Relaxed structures: P63/mmc MoS2(0001) on Fd-3m Si(111)

4 cells of MoS2(0001) on 3 of Si(111), with [2-1-10] along [1-21]; the film is strained by +4.8% and +4.8% in the plane and −1.9% along its normal. The learned potential PET-MAD placed the film on the substrate, for up to three pairs of terminations. DFT then relaxed up to 6 Å on each side of the interface, with the rest of the substrate held and the rest of the film rigid, and the same atoms of each slab alone.

The interface (3 H, 16 Mo, 32 S and 48 Si atoms), relaxed in r2SCAN+rVV10:
99
Lattice="0 6.6516 0 -5.7604 -3.3258 0 0 0 61.44" pbc="T T F"
H -3.829 0.006 6.92
H -5.749 3.332 6.92
H -1.909 3.332 6.92
Si -3.832 0.004 8.414
Si -5.752 3.33 8.414
Si -1.911 3.33 8.414
Si -5.753 1.111 9.17
Si -1.913 1.111 9.17
Si -3.833 4.437 9.17
Si -5.751 1.112 11.519
Si -1.911 1.112 11.519
Si -3.831 4.438 11.519
Si -5.751 -1.106 12.299
Si -3.831 2.22 12.299
Si -1.911 5.546 12.299
Si -1.92 -1.109 14.646
Si -3.84 2.217 14.646
Si 0 2.217 14.646
Si -3.84 0 15.43
Si 0 0 15.43
Si -1.92 3.326 15.43
Si -3.84 0 17.781
Si 0 0 17.781
Si -1.92 3.326 17.781
Si -3.84 -2.217 18.565
Si -1.92 1.109 18.565
Si 0 4.434 18.565
Si -3.84 -2.217 20.917
Si -1.92 1.109 20.917
Si 0 4.434 20.917
Si -1.92 -1.109 21.701
Si -3.84 2.217 21.701
Si 0 2.217 21.701
Si -1.92 -1.109 24.052
Si -3.84 2.217 24.052
Si 0 2.217 24.052
Si -3.84 0 24.836
Si 0 0 24.836
Si -1.92 3.326 24.836
Si -5.747 -3.308 27.189
Si -3.838 -0.01 27.188
Si -1.937 3.335 27.188
Si -1.921 1.113 27.95
Si -0.002 4.44 27.918
Si -3.838 -2.209 28.037
Si -1.928 1.125 30.296
Si -0.002 4.445 30.254
Si -3.845 -2.205 30.426
Si -3.865 2.175 31.081
Si -0.046 2.27 31.076
Si -1.864 5.573 31.073
S -1.077 -0.62 33.335
S -3.859 1.185 33.331
S -0.896 2.705 33.33
S -3.865 4.411 33.497
Mo -0.039 1.075 34.943
Mo -2.882 2.746 34.948
Mo -0.021 4.415 34.85
Mo -2.917 -0.556 34.951
S -3.892 1.106 36.412
S -0.956 2.767 36.408
S -0.986 6.048 36.406
S -3.87 4.411 36.456
S -2.904 -0.572 39.484
S -0.024 1.091 39.484
S -2.904 2.754 39.484
S -0.024 4.417 39.484
Mo -3.864 1.09 40.998
Mo -0.983 2.753 40.998
Mo -3.864 4.416 40.998
Mo -0.983 6.079 40.998
S -2.905 -0.574 42.514
S -0.025 1.089 42.514
S -2.905 2.752 42.514
S -0.025 4.414 42.514
S -3.864 1.089 45.567
S -0.984 2.752 45.567
S -3.864 4.415 45.567
S -0.984 6.078 45.567
Mo -2.905 -0.573 47.081
Mo -0.025 1.09 47.081
Mo -2.905 2.753 47.081
Mo -0.025 4.416 47.081
S -3.865 1.088 48.596
S -0.984 2.751 48.596
S -3.865 4.414 48.596
S -0.984 6.077 48.596
S -2.905 -0.564 51.639
S -0.025 1.098 51.639
S -2.905 2.761 51.639
S -0.025 4.424 51.639
Mo -3.864 -2.23 53.155
Mo -0.984 -0.567 53.155
Mo -3.864 1.096 53.155
Mo -0.984 2.759 53.155
S -2.904 -0.568 54.67
S -0.024 1.095 54.67
S -2.904 2.758 54.67
S -0.024 4.421 54.67

The strained slab of P63/mmc MoS2(0001) alone (16 Mo and 32 S atoms), relaxed in r2SCAN+rVV10:
48
Lattice="0 6.6516 0 -5.7604 -3.3258 0 0 0 34.56" pbc="T T F"
S -3.858 -2.224 6.642
S -0.978 -0.562 6.641
S -3.858 1.101 6.642
S -0.978 2.764 6.641
Mo -2.898 -0.562 8.152
Mo -0.018 1.101 8.151
Mo -2.898 2.764 8.151
Mo -0.018 4.427 8.151
S -3.858 -2.225 9.661
S -0.978 -0.562 9.661
S -3.858 1.101 9.662
S -0.978 2.764 9.661
S -2.902 -0.566 12.724
S -0.022 1.097 12.724
S -2.902 2.759 12.724
S -0.022 4.422 12.724
Mo -3.861 1.095 14.238
Mo -0.981 2.758 14.238
Mo -3.861 4.421 14.238
Mo -0.981 6.084 14.238
S -2.903 -0.569 15.754
S -0.023 1.094 15.754
S -2.903 2.757 15.754
S -0.023 4.42 15.754
S -3.862 1.094 18.807
S -0.982 2.757 18.807
S -3.862 4.42 18.807
S -0.982 6.083 18.807
Mo -2.903 -0.568 20.321
Mo -0.023 1.095 20.321
Mo -2.903 2.758 20.321
Mo -0.023 4.421 20.321
S -3.863 1.093 21.836
S -0.982 2.756 21.836
S -3.863 4.419 21.836
S -0.982 6.082 21.836
S -2.903 -0.559 24.88
S -0.022 1.104 24.88
S -2.903 2.767 24.88
S -0.022 4.429 24.88
Mo -3.862 -2.225 26.395
Mo -0.982 -0.562 26.395
Mo -3.862 1.101 26.395
Mo -0.982 2.764 26.395
S -2.902 -0.562 27.91
S -0.022 1.101 27.91
S -2.902 2.763 27.91
S -0.022 4.426 27.91
